Relaxed structures: Im-3m Na(110) on P63/mcm Hf5Al3N(10-10)

4 cells of Na(110) on 1 of Hf5Al3N(10-10), with [1-10] along [0001]; the film is strained by −4.0% and −4.9% in the plane and +3.3% along its normal. The learned potential PET-MAD placed the film on the substrate, for up to three pairs of terminations. DFT then relaxed up to 6 Å on each side of the interface, with the rest of the substrate held and the rest of the film rigid, and the same atoms of each slab alone.

The interface (Al12Hf20N4Na16), relaxed in r2SCAN+rVV10:
52
Lattice="5.6287 0 0 0 8.0311 0 0 0 38.4" pbc="T T F"
Al 1.414 2.462 7.104
Al 4.224 5.57 7.106
Hf 0.001 0 7.684
Hf 2.816 0 7.683
Hf 4.223 3.095 8.49
Hf 1.41 4.934 8.491
Al 4.221 0.77 10.015
Hf 1.41 2.196 9.997
N 0.001 4.013 10.031
N 2.816 4.015 10.028
Hf 4.225 5.831 9.998
Al 1.408 7.258 10.015
Hf 4.224 3.109 11.603
Hf 1.409 4.923 11.602
Hf 0 0 12.333
Hf 2.814 0 12.333
Al 1.407 2.395 12.822
Al 4.221 5.636 12.822
Al 4.221 1.621 14.163
Al 1.407 6.41 14.163
Hf 0 4.016 14.652
Hf 2.814 4.016 14.652
Hf 1.407 0.915 15.381
Hf 4.221 7.117 15.381
N 2.812 0 16.964
N 5.626 0.001 16.964
Hf 4.22 1.82 16.979
Al 1.406 3.253 16.971
Al 4.22 4.779 16.971
Hf 1.405 6.212 16.979
Hf 1.404 0.926 18.475
Hf 4.218 7.106 18.475
Hf 2.811 4.019 19.301
Hf 5.625 4.013 19.3
Al 4.213 1.58 19.827
Al 1.399 6.454 19.827
Na 1.378 1.185 21.807
Na 4.192 6.854 21.809
Na 4.184 3.058 22.544
Na 1.369 4.975 22.541
Na 4.19 0.938 25.304
Na 1.375 7.121 25.284
Na 1.374 2.967 25.406
Na 4.189 5.089 25.405
Na 1.362 1.015 28.426
Na 4.176 3.023 28.426
Na 1.362 5.03 28.426
Na 4.176 7.038 28.426
Na 4.183 1.016 31.398
Na 1.369 3.024 31.398
Na 4.183 5.032 31.398
Na 1.369 7.039 31.398

The strained slab of Im-3m Na(110) alone (Na16), relaxed in r2SCAN+rVV10:
16
Lattice="5.6287 0 0 0 8.0311 0 0 0 22.4" pbc="T T F"
Na 1.364 1.016 6.631
Na 4.178 3.024 6.631
Na 1.364 5.031 6.631
Na 4.178 7.039 6.631
Na 4.173 1.015 9.682
Na 1.358 3.023 9.682
Na 4.173 5.03 9.682
Na 1.358 7.038 9.682
Na 1.36 1.011 12.702
Na 4.174 3.019 12.702
Na 1.36 5.027 12.702
Na 4.174 7.035 12.702
Na 4.181 1.012 15.674
Na 1.367 3.02 15.674
Na 4.181 5.028 15.674
Na 1.367 7.036 15.674
